Relaxed structures from a DFT study of atomic P on the Cu(111) surface; 2.0 P atoms/nm²

They can include metastable forms, forms that only their symmetry keeps from distorting, and reference structures, such as a clean host or a free molecule. Many lattices were held, and may come from another functional. Learned potentials proposed many of the starting structures, and made any amorphous part.

A slab (54 Cu and 1 P atoms), relaxed in rev-vdW-DF2 with the first 18 atoms held:
55
Lattice="7.6515 0 0 -3.8258 6.6264 0 0 0 23.9" pbc="T T F"
Cu 0 0 5.5
Cu 2.55 0 5.5
Cu 5.101 0 5.5
Cu -1.275 2.209 5.5
Cu 1.275 2.209 5.5
Cu 3.826 2.209 5.5
Cu -2.55 4.418 5.5
Cu 0 4.418 5.5
Cu 2.55 4.418 5.5
Cu 0 1.472 7.583
Cu 2.551 1.472 7.583
Cu 5.101 1.472 7.583
Cu -1.275 3.681 7.583
Cu 1.275 3.681 7.583
Cu 3.826 3.681 7.583
Cu -2.551 5.89 7.583
Cu 0 5.89 7.583
Cu 2.55 5.89 7.583
Cu 1.275 0.73 9.671
Cu 3.823 0.737 9.666
Cu 6.376 0.737 9.666
Cu -0.006 2.949 9.671
Cu 2.555 2.948 9.67
Cu 5.1 2.941 9.666
Cu -1.273 5.155 9.666
Cu 1.274 5.152 9.666
Cu 3.822 5.155 9.666
Cu 1.273 2.209 11.742
Cu 5.098 4.416 11.737
Cu 2.552 0 11.756
Cu 7.646 0 11.756
Cu 3.824 2.204 11.756
Cu 6.372 2.205 11.756
Cu 0 4.419 11.756
Cu 2.545 4.419 11.756
Cu 1.272 6.626 11.754
Cu -0.001 1.474 13.847
Cu 2.54 1.474 13.848
Cu -1.276 3.677 13.825
Cu 1.269 3.673 13.848
Cu 3.815 3.676 13.826
Cu -2.555 5.894 13.825
Cu 5.095 1.47 13.854
Cu -0.004 5.89 13.854
Cu 2.543 5.889 13.854
Cu 1.266 0.665 15.934
Cu 3.82 0.734 15.93
Cu 6.365 0.734 15.93
Cu -0.071 2.979 15.933
Cu 2.601 2.978 15.935
Cu 5.092 2.95 15.886
Cu -1.289 5.15 15.886
Cu 3.823 5.149 15.887
Cu 1.267 5.155 15.93
P 1.262 2.208 17.543

A slab (54 Cu and 1 P atoms), relaxed in rev-vdW-DF2 with the first 18 atoms held:
55
Lattice="7.6515 0 0 -3.8258 6.6264 0 0 0 23.9" pbc="T T F"
Cu 0 0 5.5
Cu 2.55 0 5.5
Cu 5.101 0 5.5
Cu -1.275 2.209 5.5
Cu 1.275 2.209 5.5
Cu 3.826 2.209 5.5
Cu -2.55 4.418 5.5
Cu 0 4.418 5.5
Cu 2.55 4.418 5.5
Cu 0 1.472 7.583
Cu 2.551 1.472 7.583
Cu 5.101 1.472 7.583
Cu -1.275 3.681 7.583
Cu 1.275 3.681 7.583
Cu 3.826 3.681 7.583
Cu -2.551 5.89 7.583
Cu 0 5.89 7.583
Cu 2.55 5.89 7.583
Cu 1.278 0.735 9.663
Cu 3.826 0.741 9.672
Cu 6.374 0.736 9.663
Cu 0 2.949 9.663
Cu 2.547 2.943 9.667
Cu 5.104 2.943 9.667
Cu -1.279 5.152 9.672
Cu 1.279 5.152 9.672
Cu 3.826 5.157 9.668
Cu 3.826 2.214 11.749
Cu 2.553 4.416 11.749
Cu 5.099 4.417 11.749
Cu 0 0.008 11.752
Cu 2.55 0.002 11.755
Cu 5.102 0.002 11.755
Cu -1.27 2.207 11.752
Cu 1.269 2.207 11.752
Cu 0 4.417 11.756
Cu 2.556 1.475 13.836
Cu 5.096 1.475 13.836
Cu -1.277 3.69 13.836
Cu 1.277 3.689 13.835
Cu 3.826 3.684 13.836
Cu -2.546 5.89 13.835
Cu 2.547 5.89 13.835
Cu 0 1.477 13.868
Cu 0 5.893 13.858
Cu 1.273 0.743 15.922
Cu 6.377 0.743 15.923
Cu 3.825 0.804 15.948
Cu 0 2.95 15.923
Cu 2.555 2.952 15.887
Cu 5.098 2.952 15.888
Cu -1.33 5.128 15.946
Cu 1.333 5.127 15.944
Cu 3.827 5.154 15.887
P 0.005 5.89 17.562

A slab (54 Cu and 1 P atoms), relaxed in rev-vdW-DF2 with the first 18 atoms held:
55
Lattice="7.6515 0 0 -3.8258 6.6264 0 0 0 23.9" pbc="T T F"
Cu 0 0 5.5
Cu 2.55 0 5.5
Cu 5.101 0 5.5
Cu -1.275 2.209 5.5
Cu 1.275 2.209 5.5
Cu 3.826 2.209 5.5
Cu -2.55 4.418 5.5
Cu 0 4.418 5.5
Cu 2.55 4.418 5.5
Cu 0 1.472 7.583
Cu 2.551 1.472 7.583
Cu 5.101 1.472 7.583
Cu -1.275 3.681 7.583
Cu 1.275 3.681 7.583
Cu 3.826 3.681 7.583
Cu -2.551 5.89 7.583
Cu 0 5.89 7.583
Cu 2.55 5.89 7.583
Cu 1.277 0.735 9.667
Cu 3.823 0.737 9.667
Cu 6.375 0.736 9.664
Cu -0.001 2.946 9.664
Cu 2.552 2.946 9.664
Cu 5.104 2.943 9.681
Cu 3.825 5.15 9.665
Cu -1.278 5.153 9.668
Cu 1.277 5.151 9.661
Cu 1.277 2.209 11.744
Cu 0.003 4.416 11.737
Cu 1.276 6.622 11.735
Cu 3.826 6.621 11.745
Cu -1.262 2.199 11.764
Cu 3.825 2.21 11.758
Cu 2.552 4.413 11.752
Cu 5.1 4.414 11.763
Cu -1.275 6.624 11.75
Cu 2.553 1.476 13.823
Cu 5.104 1.471 13.822
Cu -1.27 3.671 13.83
Cu 1.267 3.68 13.824
Cu -2.552 5.884 13.829
Cu 0.012 5.881 13.815
Cu 2.543 5.889 13.82
Cu 0.028 1.451 13.863
Cu 3.816 3.686 13.866
P 1.539 0.588 15.91
Cu 3.857 0.722 15.923
Cu 6.284 0.735 15.888
Cu 2.53 2.926 15.933
Cu 5.09 2.949 15.902
Cu -0.042 2.994 15.908
Cu -1.247 5.123 15.923
Cu 1.3 5.131 15.875
Cu 3.828 5.186 15.939
Cu 0.238 1.272 17.562

A slab (54 Cu and 1 P atoms), relaxed in rev-vdW-DF2 with the first 18 atoms held:
55
Lattice="7.6515 0 0 -3.8258 6.6264 0 0 0 23.9" pbc="T T F"
Cu 0 0 5.5
Cu 2.55 0 5.5
Cu 5.101 0 5.5
Cu -1.275 2.209 5.5
Cu 1.275 2.209 5.5
Cu 3.826 2.209 5.5
Cu -2.55 4.418 5.5
Cu 0 4.418 5.5
Cu 2.55 4.418 5.5
Cu 0 1.472 7.583
Cu 2.551 1.472 7.583
Cu 5.101 1.472 7.583
Cu -1.275 3.681 7.583
Cu 1.275 3.681 7.583
Cu 3.826 3.681 7.583
Cu -2.551 5.89 7.583
Cu 0 5.89 7.583
Cu 2.55 5.89 7.583
Cu 1.278 0.737 9.664
Cu 3.823 0.737 9.665
Cu 6.376 0.738 9.667
Cu 0.001 2.942 9.667
Cu 2.553 2.948 9.68
Cu 5.1 2.942 9.667
Cu -1.275 5.156 9.661
Cu 1.275 5.152 9.663
Cu 3.826 5.152 9.664
Cu 0.004 0.002 11.745
Cu 5.098 0.003 11.744
Cu -1.275 2.21 11.75
Cu -2.547 4.421 11.737
Cu -0.001 4.422 11.734
Cu 2.551 0.004 11.752
Cu 1.28 2.209 11.756
Cu 3.826 2.209 11.764
Cu 2.552 4.435 11.763
Cu 0.009 1.477 13.82
Cu 5.1 1.477 13.83
Cu -1.273 3.699 13.815
Cu 1.28 3.688 13.819
Cu 3.824 3.697 13.831
Cu -2.551 5.887 13.825
Cu -0.001 5.888 13.819
Cu 2.556 1.466 13.866
Cu 2.549 5.93 13.863
Cu 1.258 0.734 15.929
Cu 3.863 0.725 15.941
P 6.389 1.039 15.905
Cu 2.553 2.939 15.901
Cu 0.007 2.981 15.921
Cu 5.09 2.991 15.923
Cu 1.228 5.074 15.881
Cu 3.845 5.104 15.916
Cu -1.281 5.191 15.875
Cu 2.465 6.199 17.561

A slab (54 Cu and 1 P atoms), relaxed in rev-vdW-DF2 with the first 18 atoms held:
55
Lattice="7.6515 0 0 -3.8258 6.6264 0 0 0 23.9" pbc="T T F"
Cu 0 0 5.5
Cu 2.55 0 5.5
Cu 5.101 0 5.5
Cu -1.275 2.209 5.5
Cu 1.275 2.209 5.5
Cu 3.826 2.209 5.5
Cu -2.55 4.418 5.5
Cu 0 4.418 5.5
Cu 2.55 4.418 5.5
Cu 0 1.472 7.583
Cu 2.551 1.472 7.583
Cu 5.101 1.472 7.583
Cu -1.275 3.681 7.583
Cu 1.275 3.681 7.583
Cu 3.826 3.681 7.583
Cu -2.551 5.89 7.583
Cu 0 5.89 7.583
Cu 2.55 5.89 7.583
Cu 1.278 0.736 9.664
Cu 3.825 0.736 9.66
Cu 6.38 0.739 9.667
Cu 0 2.946 9.666
Cu 2.553 2.948 9.664
Cu 5.105 2.949 9.667
Cu -1.276 5.156 9.665
Cu 1.277 5.155 9.664
Cu 3.825 5.153 9.682
Cu 5.102 0.003 11.734
Cu 1.28 2.21 11.744
Cu 3.829 2.208 11.736
Cu 0.001 4.422 11.745
Cu 0.007 0.002 11.758
Cu 2.553 0.002 11.751
Cu -1.271 2.213 11.751
Cu -2.545 4.421 11.764
Cu 2.542 4.412 11.764
Cu 0.013 1.476 13.824
Cu 2.563 1.483 13.823
Cu 5.099 1.472 13.817
Cu -1.267 3.69 13.833
Cu 3.826 3.683 13.831
Cu 0.012 5.899 13.82
Cu 2.556 5.894 13.823
Cu 1.253 3.671 13.862
Cu -2.534 5.897 13.865
Cu 3.807 0.735 15.874
Cu 6.364 0.727 15.922
Cu 1.28 0.763 15.933
P -0.238 2.805 15.931
Cu 5.074 2.94 15.924
Cu 2.622 2.962 15.908
Cu -1.24 5.145 15.941
Cu 1.329 5.244 15.886
Cu 3.841 5.163 15.904
Cu 1.016 3.603 17.577
